Relaxed surfaces of BeGaInTe4 (I-4)

Miller indices refer to the conventional cell with roughly a = 5.9 Å, c = 12.2 Å. A slab's termination, or an adsorbate's site, needn't be the most stable one. Unless it was free, the lattice is the bulk crystal's, which may come from another functional.

A (100) slab (4 Be, 4 Ga, 4 In and 16 Te atoms), relaxed in r2SCAN+rVV10:
28
Lattice="5.8779 0 0 0 12.1606 0 0 0 26.5739" pbc="T T F"
Te 1.377 4.736 7.115
Te 4.653 1.279 7.224
In 2.969 2.95 8.535
Be 5.513 0.442 9.209
Ga 0.378 5.616 9.241
Te 4.258 10.708 10.063
Te 1.757 7.593 10.228
Te 1.324 1.587 10.441
Te 4.348 4.539 10.553
Ga 2.894 0.01 11.825
Be 2.962 6.119 11.848
In 5.849 9.145 11.782
Te 1.395 4.605 13.056
Te 4.625 1.485 13.186
Te 4.192 7.565 13.388
Te 1.543 10.686 13.518
Be 5.855 0.039 14.726
Ga 0.045 6.09 14.749
In 2.968 3.064 14.792
Te 4.468 10.619 16.021
Te 1.615 7.667 16.133
Te 1.181 1.512 16.346
Te 4.559 4.627 16.511
Ga 2.561 11.696 17.333
Be 3.304 6.522 17.365
In 5.848 9.03 18.039
Te 4.163 7.36 19.35
Te 1.562 10.817 19.459

A (103) slab (4 Be, 4 Ga, 4 In and 16 Te atoms), relaxed in r2SCAN+rVV10 with the first 12 atoms held:
28
Lattice="5.8779 0 0 -2.9389 10.7101 0 0 0 26.6041" pbc="T T F"
Ga 0 3.452 10.758
Te 4.169 5.427 11.197
In 0 7.597 11.592
Te -1.562 9.888 11.904
Be 2.939 1.033 12.426
Te 1.709 3.161 12.76
Te 1.562 7.075 13.844
Ga 2.939 9.323 14.095
Te 4.169 0.588 14.534
In 0 2.758 14.929
Te 4.315 5.049 15.241
Be 0 6.904 15.763
Te 4.189 6.11 6.986
Te -1.322 10.306 7.077
Ga -0.376 8.058 7.855
Te 1.287 3.986 8.488
In 2.607 1.562 8.647
Be 2.963 5.8 9.04
Te 1.716 7.98 9.392
Te 4.561 1.145 10.519
Te -1.222 9.047 16.082
Te 1.604 2.236 17.14
Ga 2.984 4.509 17.515
Te 1.157 6.452 17.908
In 2.552 8.852 17.912
Be -0.34 2.24 18.592
Te 4.508 0.234 19.243
Te 4.419 4.07 19.568

A (100) slab (6 Be, 6 Ga, 6 In and 24 Te atoms), relaxed in r2SCAN+rVV10 with the first 16 atoms held:
42
Lattice="5.8779 0 0 0 12.1606 0 0 0 32.4518" pbc="T T F"
Te 4.647 1.483 13.194
Te 4.169 7.563 13.38
Te 1.562 10.678 13.526
Be 0 0 14.756
In 2.939 3.04 14.756
Ga 0 6.08 14.756
Te 4.315 10.678 15.987
Te 1.709 7.563 16.133
Te 1.23 1.483 16.319
Te 4.501 4.597 16.465
Ga 2.939 0 17.695
Be 2.939 6.08 17.695
In 0 9.12 17.695
Te 1.377 4.597 18.926
Te 4.647 1.483 19.072
Te 4.169 7.563 19.258
Te 1.37 4.733 7.117
Te 4.657 1.275 7.228
In 2.963 2.942 8.53
Be 5.517 0.44 9.214
Ga 0.365 5.607 9.242
Te 4.261 10.705 10.07
Te 1.744 7.588 10.222
Te 1.33 1.583 10.448
Te 4.332 4.529 10.551
Ga 2.91 0.013 11.833
Be 2.943 6.111 11.842
In 5.852 9.146 11.79
Te 1.364 4.609 13.049
Te 1.575 10.689 19.403
Be 5.873 0.03 20.61
Ga 0.029 6.093 20.619
In 2.965 3.066 20.662
Te 4.485 10.609 21.901
Te 1.609 7.664 22.003
Te 1.195 1.508 22.229
Te 4.556 4.625 22.382
Be 3.3 6.52 23.237
Ga 2.574 11.687 23.21
In 5.854 9.022 23.922
Te 4.159 7.356 25.223
Te 1.568 10.813 25.335
